Relaxed structures: TaW2B4

Films of TaW2B4 were cut with (010) or (100) faces. Each has the bulk's composition, and bare surfaces. Indices refer to the conventional cell of the ordered crystal (Immm). The in-plane lattice was held at the bulk's, and all atoms relaxed.

The (010) surface of TaW2B4 (Immm), 8.0 Å film, relaxed in r2SCAN:
35
Lattice="13.8717 0 0 0 3.0899 0 0 0 19.3809" pbc="T T F"
B 1.794 0 6.522
B 12.078 0 6.522
B 0.895 1.545 6.452
B 12.977 1.545 6.452
Ta 6.936 1.545 6.572
W 4.304 0 6.653
W 9.568 0 6.653
Ta 0 0 8.112
B 6.019 0 8.054
B 7.852 0 8.054
W 2.582 1.545 8.066
B 5.048 1.545 8.054
B 8.824 1.545 8.054
W 11.289 1.545 8.066
B 1.877 0 9.69
W 4.363 0 9.69
W 9.509 0 9.69
B 11.995 0 9.69
B 0.913 1.545 9.69
Ta 6.936 1.545 9.69
B 12.958 1.545 9.69
Ta 0 0 11.269
B 6.019 0 11.326
B 7.852 0 11.326
W 2.582 1.545 11.315
B 5.048 1.545 11.327
B 8.824 1.545 11.327
W 11.289 1.545 11.315
W 4.304 0 12.727
W 9.568 0 12.727
Ta 6.936 1.545 12.809
B 1.794 0 12.859
B 12.078 0 12.859
B 0.895 1.545 12.929
B 12.977 1.545 12.929

The (010) surface of TaW2B4 (Immm), 8.0 Å film, relaxed in PBEsol:
35
Lattice="13.8423 0 0 0 3.0818 0 0 0 19.3809" pbc="T T F"
B 1.795 0 6.538
B 12.047 0 6.538
B 0.895 1.541 6.469
B 12.947 1.541 6.469
Ta 6.921 1.541 6.581
W 4.292 0 6.665
W 9.55 0 6.665
Ta 0 0 8.11
B 6.01 0 8.06
B 7.833 0 8.06
W 2.575 1.541 8.074
B 5.037 1.541 8.063
B 8.805 1.541 8.063
W 11.267 1.541 8.074
B 1.873 0 9.69
W 4.356 0 9.69
W 9.487 0 9.69
B 11.969 0 9.69
B 0.91 1.541 9.69
Ta 6.921 1.541 9.69
B 12.932 1.541 9.69
Ta 0 0 11.27
B 6.01 0 11.321
B 7.833 0 11.321
W 2.575 1.541 11.307
B 5.037 1.541 11.318
B 8.805 1.541 11.318
W 11.267 1.541 11.307
W 4.292 0 12.716
W 9.55 0 12.716
B 1.795 0 12.843
B 12.047 0 12.843
Ta 6.921 1.541 12.8
B 0.895 1.541 12.912
B 12.947 1.541 12.912

The (100) surface of TaW2B4 (Immm), 7.7 Å film, relaxed in r2SCAN:
35
Lattice="3.2018 0 0 0 13.8717 0 0 0 19.1635" pbc="T T F"
B 1.601 0.913 6.449
B 1.601 12.959 6.449
B 0 5.087 6.505
B 0 8.785 6.505
W 0 2.546 6.629
Ta 1.601 6.936 6.551
W 0 11.326 6.629
Ta 0 0 7.999
B 1.601 1.87 8.025
W 1.601 4.361 7.989
B 0 6.034 8.024
B 0 7.837 8.024
W 1.601 9.511 7.989
B 1.601 12.002 8.025
B 1.601 0.92 9.582
W 0 2.618 9.582
B 0 5.072 9.582
Ta 1.601 6.936 9.582
B 0 8.8 9.582
W 0 11.254 9.582
B 1.601 12.952 9.582
B 1.601 1.87 11.138
B 0 6.034 11.14
B 0 7.837 11.14
B 1.601 12.002 11.138
Ta 0 0 11.164
W 1.601 4.361 11.175
W 1.601 9.511 11.175
W 0 2.546 12.535
W 0 11.326 12.535
Ta 1.601 6.936 12.613
B 1.601 0.913 12.715
B 0 5.087 12.659
B 0 8.785 12.659
B 1.601 12.959 12.715

The (100) surface of TaW2B4 (Immm), 7.7 Å film, relaxed in PBEsol:
35
Lattice="3.1908 0 0 0 13.8423 0 0 0 19.1635" pbc="T T F"
B 1.595 0.915 6.466
B 0 5.073 6.517
B 0 8.769 6.517
B 1.595 12.927 6.466
W 0 2.547 6.638
Ta 1.595 6.921 6.557
W 0 11.296 6.638
Ta 0 0 8.003
B 1.595 1.867 8.032
W 1.595 4.353 7.998
B 0 6.023 8.028
B 0 7.82 8.028
W 1.595 9.489 7.998
B 1.595 11.975 8.032
B 1.595 0.918 9.582
W 0 2.61 9.582
B 0 5.062 9.582
Ta 1.595 6.921 9.582
B 0 8.781 9.582
W 0 11.232 9.582
B 1.595 12.924 9.582
B 1.595 1.867 11.132
B 0 6.023 11.135
B 0 7.82 11.135
B 1.595 11.975 11.132
Ta 0 0 11.16
W 1.595 4.353 11.166
W 1.595 9.489 11.166
W 0 2.547 12.526
W 0 11.296 12.526
B 0 5.073 12.647
Ta 1.595 6.921 12.606
B 0 8.769 12.647
B 1.595 0.915 12.697
B 1.595 12.927 12.697
